Relaxed structures: Pnma GeSe(100) on P42/n Ag4SiO4(101)

4 cells of GeSe(100) on 1 of Ag4SiO4(101), with [010] along [010]; the film is strained by −2.3% and −4.3% in the plane and +1.4% along its normal. The learned potential PET-MAD placed the film on the substrate, for up to three pairs of terminations. DFT then relaxed up to 6 Å on each side of the interface, with the rest of the substrate held and the rest of the film rigid, and the same atoms of each slab alone.

The interface (48 Ag, 40 Ge, 48 O, 40 Se and 12 Si atoms), relaxed in r2SCAN+rVV10:
188
Lattice="7.3961 0 0 0 8.7504 0 0 0 64" pbc="T T F"
O 0.759 3.264 7.116
Ag 1.616 1.443 7.3
Ag 5.052 5.008 7.35
O 2.464 8.317 7.47
O 4.976 0.315 7.971
Ag 4.138 2.467 8.062
Ag 0.98 6.978 8.05
O 7.091 5.389 8.377
Si 0.152 3.791 8.502
Si 3.741 8.165 8.504
O 4.182 6.602 8.639
O 6.176 2.993 8.935
Ag 2.92 4.978 9.204
Ag 6.529 0.443 9.383
O 1.25 3.72 9.73
O 3.211 8.69 9.989
Ag 2.342 1.916 10.098
Ag 6.147 6.161 10.204
Ag 5.088 3.384 10.745
O 0.452 0.692 11.032
Ag 1.316 7.492 11.143
O 2.425 5.73 11.491
Ag 4.534 0.236 11.607
Ag 0.804 4.439 12.031
O 4.966 6.502 11.965
O 6.903 2.802 12.391
Si 0 1.245 12.503
Si 3.698 5.62 12.503
O 4.191 4.064 12.615
O 6.14 0.334 13.023
Ag 2.895 2.44 13.028
Ag 6.593 6.607 13.358
O 1.256 1.167 13.55
Ag 2.408 8.172 13.885
O 3.205 6.187 13.958
Ag 6.106 3.588 14.216
Ag 4.989 0.779 14.743
O 0.493 6.93 15.001
Ag 1.29 4.945 15.074
O 2.442 3.2 15.409
Ag 4.501 6.51 15.601
Ag 0.803 1.926 15.931
O 4.954 4.033 15.936
O 6.903 0.303 16.344
Si 3.698 3.121 16.456
Si 0 7.497 16.456
O 4.191 1.565 16.568
O 6.14 6.585 16.976
Ag 2.895 8.692 16.98
Ag 6.593 4.108 17.31
O 1.256 7.418 17.502
Ag 2.408 5.673 17.838
O 3.205 3.688 17.91
Ag 6.106 1.089 18.168
Ag 4.989 7.03 18.696
Ag 1.29 2.446 19.026
O 0.493 4.431 18.954
O 2.442 0.701 19.362
Ag 4.501 4.011 19.553
O 4.954 1.534 19.888
Ag 0.803 8.178 19.884
O 6.903 6.555 20.296
Si 3.698 0.623 20.408
Si 0 4.998 20.408
O 4.191 7.816 20.52
O 6.14 4.086 20.928
Ag 2.895 6.193 20.933
Ag 6.593 1.609 21.263
O 1.256 4.919 21.455
Ag 2.408 3.174 21.79
O 3.205 1.189 21.863
Ag 6.106 7.341 22.12
Ag 4.989 4.531 22.648
O 0.493 1.933 22.906
Ag 1.29 8.698 22.979
O 2.442 6.953 23.314
Ag 4.501 1.512 23.506
Ag 0.803 5.679 23.836
O 4.954 7.786 23.841
O 6.903 4.056 24.249
Si 0 2.499 24.361
Si 3.698 6.874 24.361
O 4.191 5.317 24.473
Ag 2.913 3.659 24.842
O 6.131 1.606 24.881
Ag 6.576 7.866 25.21
O 1.26 2.401 25.397
Ag 2.405 0.65 25.735
O 3.24 7.434 25.833
Ag 6.077 4.814 26.067
Ag 4.942 1.944 26.646
O 0.48 8.178 26.828
Ag 1.31 6.181 26.852
O 2.479 4.407 27.183
Ag 4.558 7.73 27.514
Ag 0.712 3.232 27.673
O 4.965 5.287 27.788
O 6.815 1.546 28.142
Si 3.713 4.375 28.246
Si 7.34 0.007 28.278
O 4.211 2.84 28.535
Ag 2.804 1.318 28.791
O 6.188 7.8 28.908
Ag 6.873 5.566 29.112
O 1.258 0.005 29.269
Ag 2.276 6.928 29.517
O 3.154 4.982 29.677
Ag 6.346 2.829 29.914
Ge 3.336 4.141 31.392
Ge 6.937 4.378 31.756
Ge 7.064 8.404 31.802
Ge 3.261 8.516 31.767
Se 5.176 1.351 31.97
Se 1.46 1.497 32.024
Se 5.112 5.959 32.008
Se 1.479 5.781 32.102
Se 6.965 3.632 34.147
Se 3.278 8.026 34.279
Se 3.316 3.636 34.405
Se 7.004 7.994 34.363
Ge 1.486 1.962 34.528
Ge 5.099 1.953 34.549
Ge 5.126 6.295 34.557
Ge 1.444 6.299 34.67
Ge 3.318 0.92 37.322
Ge 7.016 0.92 37.322
Ge 3.318 5.296 37.322
Ge 7.016 5.296 37.322
Se 1.466 3.597 37.581
Se 5.164 3.597 37.581
Se 1.466 7.972 37.581
Se 5.164 7.972 37.581
Se 3.319 1.409 39.861
Se 7.017 1.409 39.861
Se 3.319 5.784 39.861
Se 7.017 5.784 39.861
Ge 1.469 3.109 40.119
Ge 5.167 3.109 40.119
Ge 1.469 7.485 40.119
Ge 5.167 7.485 40.119
Ge 3.32 4.083 42.847
Ge 7.018 4.083 42.847
Ge 3.32 8.458 42.847
Ge 7.018 8.458 42.847
Se 1.474 1.407 43.109
Se 5.172 1.407 43.109
Se 1.474 5.782 43.109
Se 5.172 5.782 43.109
Se 3.327 3.593 45.381
Se 7.025 3.593 45.381
Se 3.327 7.968 45.381
Se 7.025 7.968 45.381
Ge 1.479 1.893 45.643
Ge 5.177 1.893 45.643
Ge 1.479 6.268 45.643
Ge 5.177 6.268 45.643
Ge 3.318 0.92 48.38
Ge 7.016 0.92 48.38
Ge 3.318 5.296 48.38
Ge 7.016 5.296 48.38
Se 1.466 3.597 48.639
Se 5.164 3.597 48.639
Se 1.466 7.972 48.639
Se 5.164 7.972 48.639
Se 3.319 1.409 50.918
Se 7.017 1.409 50.918
Se 3.319 5.784 50.918
Se 7.017 5.784 50.918
Ge 1.469 3.109 51.177
Ge 5.167 3.109 51.177
Ge 1.469 7.485 51.177
Ge 5.167 7.485 51.177
Ge 3.279 4.085 54.07
Ge 6.977 4.085 54.07
Ge 3.279 8.461 54.07
Ge 6.977 8.461 54.07
Se 1.433 1.437 54.256
Se 5.131 1.437 54.256
Se 1.433 5.812 54.256
Se 5.131 5.812 54.256
Se 3.285 3.612 56.579
Se 6.983 3.612 56.579
Se 3.285 7.987 56.579
Se 6.983 7.987 56.579
Ge 1.435 1.888 56.765
Ge 5.133 1.888 56.765
Ge 1.435 6.263 56.765
Ge 5.133 6.263 56.765

The strained slab of Pnma GeSe(100) alone (40 Ge and 40 Se atoms), relaxed in r2SCAN+rVV10:
80
Lattice="7.3961 0 0 0 8.7504 0 0 0 38.4" pbc="T T F"
Ge 3.372 3.981 6.73
Ge 7.07 3.983 6.731
Ge 3.372 8.357 6.731
Ge 7.07 8.358 6.731
Se 1.524 1.335 6.912
Se 5.22 1.335 6.912
Se 1.524 5.71 6.913
Se 5.22 5.71 6.913
Se 3.369 3.527 9.221
Se 7.067 3.528 9.222
Se 3.369 7.902 9.222
Se 7.067 7.902 9.222
Ge 1.52 1.797 9.421
Ge 5.219 1.796 9.421
Ge 1.52 6.171 9.421
Ge 5.218 6.172 9.421
Ge 3.357 0.829 12.278
Ge 7.055 0.829 12.278
Ge 3.357 5.204 12.278
Ge 7.055 5.204 12.278
Se 1.505 3.505 12.537
Se 5.203 3.505 12.537
Se 1.505 7.881 12.537
Se 5.203 7.881 12.537
Se 3.358 1.317 14.816
Se 7.056 1.317 14.816
Se 3.358 5.692 14.816
Se 7.056 5.692 14.816
Ge 1.508 3.018 15.075
Ge 5.206 3.018 15.075
Ge 1.508 7.393 15.075
Ge 5.206 7.393 15.075
Ge 3.36 3.991 17.803
Ge 7.058 3.991 17.803
Ge 3.36 8.367 17.803
Ge 7.058 8.367 17.803
Se 1.513 1.315 18.065
Se 5.211 1.315 18.065
Se 1.513 5.69 18.065
Se 5.211 5.69 18.065
Se 3.367 3.502 20.337
Se 7.065 3.502 20.337
Se 3.367 7.877 20.337
Se 7.065 7.877 20.337
Ge 1.518 1.801 20.599
Ge 5.216 1.801 20.599
Ge 1.518 6.176 20.599
Ge 5.216 6.176 20.599
Ge 3.357 0.829 23.335
Ge 7.055 0.829 23.335
Ge 3.357 5.204 23.335
Ge 7.055 5.204 23.335
Se 1.505 3.505 23.594
Se 5.203 3.505 23.594
Se 1.505 7.881 23.594
Se 5.203 7.881 23.594
Se 3.358 1.317 25.874
Se 7.056 1.317 25.874
Se 3.358 5.692 25.874
Se 7.056 5.692 25.874
Ge 1.508 3.018 26.132
Ge 5.206 3.018 26.132
Ge 1.508 7.393 26.132
Ge 5.206 7.393 26.132
Ge 3.318 3.994 29.025
Ge 7.016 3.994 29.025
Ge 3.318 8.369 29.025
Ge 7.016 8.369 29.025
Se 1.473 1.345 29.212
Se 5.171 1.345 29.212
Se 1.473 5.721 29.212
Se 5.171 5.721 29.212
Se 3.324 3.52 31.535
Se 7.022 3.52 31.535
Se 3.324 7.895 31.535
Se 7.022 7.895 31.535
Ge 1.474 1.797 31.72
Ge 5.173 1.797 31.72
Ge 1.474 6.172 31.72
Ge 5.173 6.172 31.72

The interface (48 Ag, 40 Ge, 48 O, 40 Se and 12 Si atoms), relaxed in r2SCAN+rVV10:
188
Lattice="7.3961 0 0 0 8.7504 0 0 0 64" pbc="T T F"
Ag 6.712 8.604 7.011
O 0.667 3.166 7.163
Ag 1.577 1.387 7.347
O 2.452 8.267 7.506
O 4.871 0.406 8.022
Ag 1.083 6.804 7.996
Ag 4.123 2.648 8.177
O 7.098 5.382 8.419
Si 0.122 3.794 8.544
Si 3.706 8.124 8.581
O 4.222 6.611 8.668
O 6.191 2.985 9.074
Ag 2.97 5.006 9.221
Ag 6.347 0.577 9.64
O 1.305 3.734 9.719
O 3.192 8.706 10.042
Ag 2.32 1.918 10.127
Ag 6.059 6.109 10.188
Ag 5.09 3.403 10.85
O 0.46 0.684 11.129
Ag 1.295 7.472 11.24
O 2.426 5.729 11.578
Ag 4.45 0.204 11.758
O 4.973 6.487 12.034
Ag 0.807 4.42 12.052
O 6.903 2.802 12.479
Si 0 1.245 12.591
Si 3.698 5.62 12.591
O 4.191 4.064 12.704
O 6.14 0.334 13.111
Ag 2.895 2.44 13.116
Ag 6.593 6.607 13.446
O 1.256 1.167 13.638
O 3.205 6.187 14.046
Ag 2.408 8.172 13.974
Ag 6.106 3.588 14.304
Ag 4.989 0.779 14.832
O 0.493 6.93 15.09
Ag 1.29 4.945 15.162
O 2.442 3.2 15.498
Ag 4.501 6.51 15.689
Ag 0.803 1.926 16.019
O 4.954 4.033 16.024
O 6.903 0.303 16.432
Si 3.698 3.121 16.544
Si 0 7.497 16.544
O 4.191 1.565 16.656
O 6.14 6.585 17.064
Ag 2.895 8.692 17.069
Ag 6.593 4.108 17.399
O 1.256 7.418 17.59
Ag 2.408 5.673 17.926
O 3.205 3.688 17.998
Ag 6.106 1.089 18.256
Ag 4.989 7.03 18.784
O 0.493 4.431 19.042
Ag 1.29 2.446 19.114
O 2.442 0.701 19.45
Ag 4.501 4.011 19.642
O 4.954 1.534 19.977
Ag 0.803 8.178 19.972
O 6.903 6.555 20.384
Si 3.698 0.623 20.496
Si 0 4.998 20.496
O 4.191 7.816 20.608
O 6.14 4.086 21.016
Ag 2.895 6.193 21.021
Ag 6.593 1.609 21.351
O 1.256 4.919 21.543
Ag 2.408 3.174 21.878
O 3.205 1.189 21.951
Ag 6.106 7.341 22.209
Ag 4.989 4.531 22.737
O 0.493 1.933 22.994
Ag 1.29 8.698 23.067
O 2.442 6.953 23.402
Ag 4.501 1.512 23.594
Ag 0.803 5.679 23.924
O 4.954 7.786 23.929
O 6.903 4.056 24.337
Si 0 2.499 24.449
Si 3.698 6.874 24.449
O 4.191 5.317 24.561
O 6.141 1.589 24.961
Ag 2.894 3.693 24.985
Ag 6.589 7.852 25.279
O 1.255 2.417 25.495
Ag 2.414 0.669 25.825
O 3.227 7.433 25.916
Ag 6.112 4.805 26.173
Ag 5.011 1.997 26.705
Ag 1.278 6.159 26.9
O 0.487 8.181 26.896
O 2.497 4.46 27.394
Ag 4.556 7.701 27.549
Ag 0.758 3.229 27.886
O 5.076 5.202 27.955
Si 7.365 0.004 28.344
O 6.886 1.56 28.299
Si 3.78 4.33 28.395
O 4.163 2.749 28.537
Ag 2.769 1.234 28.94
O 6.133 7.868 28.954
Ag 6.795 5.667 29.43
O 1.251 8.616 29.371
Ag 2.229 6.751 29.524
O 3.329 4.928 29.864
Ag 5.488 1.487 30.165
Ge 0.007 4.615 31.665
Ge 3.71 0.211 31.82
Ge 3.501 4.88 31.766
Ge 7.288 0.267 31.891
Se 1.771 2.895 31.882
Se 5.441 3.213 32.099
Se 5.449 7.209 32.17
Se 1.801 7.417 32.285
Se 7.395 5.175 34.172
Se 3.671 0.865 34.261
Se 7.311 0.841 34.369
Ge 1.787 2.58 34.436
Ge 5.494 2.58 34.656
Se 3.632 5.109 34.71
Ge 5.471 6.803 34.688
Ge 1.833 6.821 34.848
Ge 3.635 3.536 37.441
Ge 7.333 3.536 37.441
Ge 3.635 7.911 37.441
Ge 7.333 7.911 37.441
Se 1.782 0.859 37.7
Se 5.48 0.859 37.7
Se 1.782 5.234 37.7
Se 5.48 5.234 37.7
Se 3.635 3.047 39.98
Se 7.333 3.047 39.98
Se 3.635 7.422 39.98
Se 7.333 7.422 39.98
Ge 1.785 1.347 40.238
Ge 5.484 1.347 40.238
Ge 1.785 5.722 40.238
Ge 5.484 5.722 40.238
Ge 3.637 0.373 42.966
Ge 7.335 0.373 42.966
Ge 3.637 4.748 42.966
Ge 7.335 4.748 42.966
Se 1.791 3.049 43.228
Se 5.489 3.049 43.228
Se 1.791 7.425 43.228
Se 5.489 7.425 43.228
Se 3.644 0.863 45.5
Se 7.342 0.863 45.5
Se 3.644 5.238 45.5
Se 7.342 5.238 45.5
Ge 1.795 2.563 45.762
Ge 5.494 2.563 45.762
Ge 1.795 6.939 45.762
Ge 5.494 6.939 45.762
Ge 3.635 3.536 48.499
Ge 7.333 3.536 48.499
Ge 3.635 7.911 48.499
Ge 7.333 7.911 48.499
Se 1.782 0.859 48.758
Se 5.48 0.859 48.758
Se 1.782 5.234 48.758
Se 5.48 5.234 48.758
Se 3.635 3.047 51.037
Se 7.333 3.047 51.037
Se 3.635 7.422 51.037
Se 7.333 7.422 51.037
Ge 1.785 1.347 51.296
Ge 5.484 1.347 51.296
Ge 1.785 5.722 51.296
Ge 5.484 5.722 51.296
Ge 3.595 0.371 54.189
Ge 7.293 0.371 54.189
Ge 3.595 4.746 54.189
Ge 7.293 4.746 54.189
Se 1.75 3.019 54.375
Se 5.448 3.019 54.375
Se 1.75 7.394 54.375
Se 5.448 7.394 54.375
Se 3.601 0.844 56.698
Se 7.299 0.844 56.698
Se 3.601 5.219 56.698
Se 7.299 5.219 56.698
Ge 1.752 2.568 56.884
Ge 5.45 2.568 56.884
Ge 1.752 6.943 56.884
Ge 5.45 6.943 56.884
